Relaxed structures: Pnma P2O5(100) on Fm-3m HfO2(110)

1 cell of P2O5(100) on 2 of HfO2(110), with [010] along [001]; the film is strained by +3.1% and +0.4% in the plane and −1.6% along its normal. The learned potential PET-MAD placed the film on the substrate, for up to three pairs of terminations. DFT then relaxed up to 6 Å on each side of the interface, with the rest of the substrate held and the rest of the film rigid, and the same atoms of each slab alone.

The interface (22 Hf, 84 O and 16 P atoms), relaxed in r2SCAN+rVV10:
122
Lattice="0 5.0379 0 -7.1247 0 0 0 0 51.84" pbc="T T F"
O -5.343 1.212 6.609
O -1.781 1.212 6.609
O -5.343 3.824 6.606
O -1.781 3.824 6.606
Hf -7.124 5.034 6.864
Hf -3.561 5.034 6.864
Hf -5.342 2.517 8.261
Hf -1.779 2.517 8.261
O -7.124 1.262 8.434
O -3.561 1.262 8.434
O -7.123 3.763 8.432
O -3.56 3.763 8.432
O -5.343 1.262 10.214
O -1.78 1.262 10.214
O -5.343 3.783 10.213
O -1.781 3.783 10.213
Hf -3.563 0 10.285
Hf -0.001 0 10.285
O -3.562 1.26 11.999
O 0 1.26 11.999
Hf -5.343 2.519 11.999
Hf -1.781 2.519 11.999
O -3.562 3.779 11.999
O 0 3.779 11.999
Hf -3.562 0 13.78
Hf 0 0 13.78
O -5.343 1.26 13.78
O -1.781 1.26 13.78
O -5.343 3.779 13.78
O -1.781 3.779 13.78
O -3.562 1.26 15.561
O 0 1.26 15.561
Hf -5.343 2.519 15.561
Hf -1.781 2.519 15.561
O -3.562 3.779 15.561
O 0 3.779 15.561
Hf -3.562 0 17.343
Hf 0 0 17.343
O -5.343 1.26 17.343
O -1.781 1.26 17.343
O -5.343 3.779 17.343
O -1.781 3.779 17.343
O -3.562 1.26 19.124
O 0 1.26 19.124
Hf -5.343 2.519 19.124
Hf -1.781 2.519 19.124
O -3.562 3.779 19.124
O 0 3.779 19.124
O -1.785 0.975 20.845
Hf -3.56 5 20.825
Hf -0.003 5.008 20.82
O -5.342 0.989 20.87
O -5.341 3.516 20.968
O -1.789 3.502 20.975
O -0.016 1.62 22.741
O -0.014 4.11 22.733
O -3.556 1.631 22.779
O -3.557 4.116 22.758
Hf -5.347 2.782 22.972
Hf -1.786 2.792 23.005
Hf -7.122 0.311 24.294
Hf -3.579 0.311 24.335
O -5.369 1.451 24.609
O -5.369 4.063 24.556
O -1.765 4.064 24.606
O -1.766 1.448 24.652
O -3.67 0.217 26.607
P -2.917 0.22 27.833
O -1.974 1.474 28.041
O -1.971 4.006 28.043
O -6.307 0.221 28.137
P -1.899 2.74 28.998
O -3.855 0.219 29.116
P -5.441 0.218 29.29
O -0.352 2.736 29.318
O -2.85 2.742 30.089
O -5.548 1.493 30.24
O -5.546 3.977 30.233
P -6.476 2.737 30.532
O -1.109 0.206 30.881
O -7.008 2.737 31.887
P -1.603 0.221 32.251
O -2.509 1.476 32.566
O -2.532 4.032 32.607
O -5.164 0.185 32.666
O -0.555 0.232 33.423
P -2.564 2.737 33.523
P -6.13 0.22 33.736
O -4.114 2.756 33.833
O -1.599 2.702 34.595
O -6.095 1.516 34.652
O -6.076 3.997 34.69
P -5.165 2.742 34.993
O -3.406 0.205 35.352
O -4.654 2.737 36.357
P -2.893 0.186 36.713
O -1.985 3.968 37.014
O -6.455 0.235 37.105
O -1.962 1.41 37.06
O -3.943 0.179 37.873
P -1.928 2.709 37.972
P -5.493 0.199 38.181
O -0.378 2.699 38.285
O -2.891 2.738 39.044
O -5.551 1.458 39.137
O -5.526 3.939 39.097
P -6.454 2.713 39.453
O -1.072 0.192 39.839
O -6.944 2.728 40.824
P -1.589 0.191 41.199
O -2.512 1.436 41.505
O -2.512 3.986 41.51
O -5.194 0.19 41.627
O -0.573 0.196 42.402
P -2.612 2.71 42.458
P -6.146 0.189 42.714
O -4.184 2.709 42.675
O -1.745 2.71 43.611
O -6.076 1.448 43.682
O -6.084 3.962 43.676
P -5.135 2.709 43.954
O -4.518 2.714 45.254

The strained slab of Pnma P2O5(100) alone (40 O and 16 P atoms), relaxed in r2SCAN+rVV10:
56
Lattice="0 5.0379 0 -7.1247 0 0 0 0 32" pbc="T T F"
O -3.591 0.218 6.607
P -2.967 0.224 7.902
O -2.028 1.486 8.176
O -2.019 4.007 8.183
O -6.373 0.223 8.258
P -1.957 2.744 9.143
O -3.923 0.223 9.181
P -5.495 0.221 9.403
O -0.407 2.736 9.463
O -2.907 2.744 10.234
O -5.589 3.98 10.348
O -5.591 1.493 10.356
P -6.515 2.739 10.664
O -1.149 0.204 11.028
O -7.03 2.738 12.025
P -1.642 0.219 12.398
O -2.549 1.473 12.713
O -5.204 0.182 12.812
O -2.572 4.029 12.753
O -0.595 0.229 13.57
P -2.604 2.734 13.67
P -6.17 0.217 13.883
O -4.154 2.753 13.98
O -1.639 2.699 14.742
O -6.135 1.513 14.799
O -6.116 3.994 14.837
P -5.205 2.739 15.14
O -3.446 0.203 15.498
O -4.694 2.734 16.504
P -2.933 0.184 16.86
O -2.002 1.407 17.206
O -2.025 3.965 17.161
O -6.495 0.232 17.252
O -3.983 0.176 18.02
P -1.968 2.707 18.119
P -5.534 0.196 18.328
O -0.418 2.696 18.431
O -2.932 2.735 19.19
O -5.566 3.936 19.244
O -5.591 1.455 19.284
P -6.494 2.71 19.6
O -1.112 0.189 19.985
O -6.984 2.725 20.971
P -1.629 0.188 21.346
O -2.552 1.433 21.652
O -2.552 3.983 21.657
O -5.234 0.188 21.774
O -0.613 0.193 22.548
P -2.652 2.707 22.605
O -4.224 2.706 22.822
P -6.187 0.186 22.861
O -6.116 1.445 23.829
O -1.785 2.707 23.758
O -6.124 3.96 23.823
P -5.175 2.706 24.101
O -4.558 2.711 25.4
